Relaxed surfaces of Sb2NaCuHf3Pt3Sn2 (R3m)

Miller indices refer to the conventional cell with roughly a = 4.5 Å, c = 44.3 Å. A slab's termination, or an adsorbate's site, needn't be the most stable one. Unless it was free, the lattice is the bulk crystal's, which may come from another functional.

A (0001) slab (1 Cu, 3 Hf, 1 Na, 3 Pt, 2 Sb and 2 Sn atoms), relaxed in r2SCAN with the first 4 atoms held:
12
Lattice="4.4697 0 0 -2.2348 3.8708 0 0 0 28.7106" pbc="T T F"
Sn 2.235 1.29 11.996
Hf 0 2.581 13.832
Pt 2.235 1.29 14.739
Sn 0 0 15.641
Cu 0 0 7.689
Sb 0 2.581 8.271
Hf 0 0 10.151
Pt 0 2.581 11.106
Hf 2.235 1.29 17.518
Pt 0 0 18.314
Sb 0 2.581 19.46
Na 0 0 21.278

A (11-20) slab (5 Cu, 15 Hf, 5 Na, 15 Pt, 10 Sb and 10 Sn atoms), relaxed in r2SCAN:
60
Lattice="7.7417 0 0 2.5806 14.7511 0 0 0 23.9393" pbc="T T F"
Na 5.034 1.747 7.038
Sn 7.84 10.815 7.143
Sn 5.264 7.214 7.245
Sb 2.498 3.723 7.366
Sb 2.717 14.605 7.376
Pt 2.526 6.475 7.65
Hf 2.588 9.141 7.565
Pt 5.15 10.07 7.614
Hf 5.204 12.793 7.644
Pt 7.762 13.528 7.642
Cu 7.904 2.617 7.674
Hf 7.742 5.445 7.671
Cu 3.848 2.832 9.619
Sb 3.907 0.094 9.688
Sb 6.38 3.587 9.663
Hf 3.847 5.495 9.692
Hf 6.409 9.152 9.676
Pt 9.015 10.057 9.724
Hf 9.036 12.857 9.73
Na 1.324 1.742 9.804
Pt 6.44 6.388 9.77
Sn 8.97 7.36 9.778
Sn 3.82 10.965 9.762
Pt 3.934 13.618 9.783
Sb 7.736 0.014 11.97
Na 5.099 1.825 11.97
Cu 7.705 2.788 11.97
Sb 2.565 3.671 11.97
Hf 7.708 5.423 11.97
Pt 2.53 6.424 11.97
Sn 5.126 7.326 11.97
Hf 2.554 9.155 11.97
Pt 5.136 10.067 11.97
Sn 7.724 10.955 11.97
Hf 5.208 12.84 11.97
Pt 7.747 13.66 11.97
Na 1.324 1.742 14.136
Hf 3.847 5.495 14.247
Pt 6.44 6.388 14.169
Sn 8.97 7.36 14.162
Pt 9.015 10.057 14.216
Sn 3.82 10.965 14.178
Hf 9.036 12.857 14.209
Pt 3.934 13.618 14.157
Sb 3.907 0.094 14.251
Cu 3.848 2.832 14.32
Sb 6.38 3.587 14.276
Hf 6.409 9.152 14.263
Cu 7.904 2.617 16.266
Hf 7.742 5.445 16.268
Pt 2.526 6.475 16.289
Pt 5.15 10.07 16.326
Hf 5.204 12.793 16.296
Pt 7.762 13.528 16.297
Hf 2.588 9.141 16.374
Sb 2.498 3.723 16.573
Sb 2.717 14.605 16.563
Sn 5.264 7.214 16.694
Sn 7.84 10.815 16.796
Na 5.034 1.747 16.902

A (0001) slab (2 Cu, 6 Hf, 2 Na, 6 Pt, 4 Sb and 4 Sn atoms), relaxed in r2SCAN with the first 10 atoms held:
24
Lattice="4.4697 0 0 0 7.7417 0 0 0 29.7511" pbc="T T F"
Pt 2.235 1.29 12.132
Pt 0 5.161 12.132
Sn 0 0 13.037
Sn 2.235 3.871 13.037
Hf 2.235 1.29 14.872
Hf 0 5.161 14.872
Pt 0 0 15.779
Pt 2.235 3.871 15.779
Sn 0 2.581 16.681
Sn 2.235 6.451 16.681
Na 0 7.691 7.306
Cu 0 2.613 8.701
Cu 2.235 6.406 8.71
Sb 2.235 1.288 9.238
Sb 0 5.152 9.276
Hf 0 2.58 11.195
Hf 2.235 6.451 11.216
Hf 2.235 3.872 18.577
Hf 0 7.739 18.579
Pt 0 2.582 19.347
Pt 2.235 6.447 19.366
Sb 0 5.185 20.446
Sb 2.235 1.266 20.456
Na 0 2.573 22.232

A (1 0 -1 16) slab (5 Cu, 15 Hf, 5 Na, 15 Pt, 10 Sb and 10 Sn atoms), relaxed in r2SCAN with the first 42 atoms held:
60
Lattice="4.4697 0 0 0 25.373 0 0 0 30.8327" pbc="T T F"
Sb 0 6.307 12.001
Hf 0 3.081 12.077
Hf 0 15.759 12.089
Pt 2.235 17.363 12.063
Sn 0 18.939 12.076
Hf 0 22.106 12.084
Pt 2.235 23.683 12.095
Sn 0 25.257 12.112
Pt 2.235 4.584 12.192
Cu 0 14.226 14.235
Pt 0 1.46 14.346
Hf 2.235 6.231 14.327
Sb 2.235 9.456 14.251
Na 2.235 12.571 14.331
Sb 2.235 15.751 14.319
Hf 2.235 18.908 14.34
Pt 0 20.513 14.313
Sn 2.235 22.089 14.327
Hf 2.235 25.255 14.334
Sn 2.235 3.034 14.362
Pt 0 7.734 14.443
Sb 0 12.606 16.502
Cu 2.235 17.375 16.485
Hf 0 3.032 16.584
Pt 2.235 4.609 16.596
Sn 0 6.183 16.612
Hf 0 9.38 16.578
Na 0 15.72 16.582
Sb 0 18.901 16.569
Hf 0 22.058 16.59
Pt 2.235 23.662 16.563
Sn 0 25.238 16.577
Pt 2.235 10.883 16.693
Cu 0 20.525 18.735
Pt 0 1.439 18.814
Sn 2.235 3.015 18.828
Hf 2.235 6.181 18.835
Pt 0 7.759 18.847
Na 2.235 18.87 18.832
Sb 2.235 22.05 18.82
Hf 2.235 25.207 18.84
Sn 2.235 9.333 18.863
Sb 0 25.166 7.619
Hf 0 22.111 7.737
Pt 2.235 23.537 7.793
Pt 0 20.432 9.812
Hf 2.235 25.302 9.831
Pt 0 1.426 9.923
Sb 2.235 3.068 9.871
Hf 2.235 18.944 9.918
Sn 2.235 22.019 9.928
Cu 2.235 23.678 20.866
Pt 2.235 4.559 20.998
Sn 0 6.067 20.951
Hf 0 2.985 21.095
Sb 0 25.055 21.101
Na 0 21.752 21.4
Cu 0 1.485 23.089
Sb 2.235 2.829 23.262
Na 2.235 24.981 23.461

A (10-17) slab (4 Cu, 12 Hf, 4 Na, 12 Pt, 8 Sb and 8 Sn atoms), relaxed in r2SCAN with the first 18 atoms held:
48
Lattice="4.4697 0 0 -2.2348 17.2966 0 0 0 28.6121" pbc="T T F"
Sb 0 11.245 11.99
Pt 0 5.866 12.257
Hf 0 0.594 12.46
Sn 2.235 7.309 12.887
Pt 2.235 2.082 13.062
Na 0 14.081 13.28
Sn 0 3.528 13.689
Cu 2.235 15.642 13.837
Hf 2.235 10.266 14.102
Sb 0 17.014 14.51
Pt 0 11.605 14.795
Hf 0 6.44 14.932
Sb 2.235 13.266 15.292
Pt 2.235 7.888 15.559
Hf 2.235 2.615 15.761
Sn 0 9.331 16.188
Pt 0 4.103 16.363
Na 2.235 16.102 16.581
Hf 2.235 6.113 7.673
Pt 0 7.427 8.264
Hf 0 2.342 8.396
Sb 2.235 9.003 8.677
Pt 2.235 3.754 8.895
Hf 0 15.925 9.402
Na 2.235 12.054 9.472
Sn 0 5.173 9.623
Pt 0 0.046 9.698
Sn 2.235 1.482 10.408
Cu 0 13.592 10.62
Hf 0 8.254 10.831
Sb 2.235 14.951 11.231
Pt 2.235 9.61 11.487
Hf 2.235 4.399 11.635
Sn 2.235 5.553 16.974
Cu 2.235 0.361 17.165
Hf 0 12.333 17.422
Sb 0 1.695 17.785
Pt 2.235 13.653 17.994
Hf 2.235 8.471 18.286
Sb 0 15.201 18.491
Pt 0 9.933 18.815
Hf 0 4.656 19.076
Sn 2.235 11.35 19.296
Pt 2.235 6.137 19.597
Na 2.235 0.527 20.097
Sn 0 7.552 20.147
Cu 0 2.521 20.339
Sb 2.235 3.685 21.03
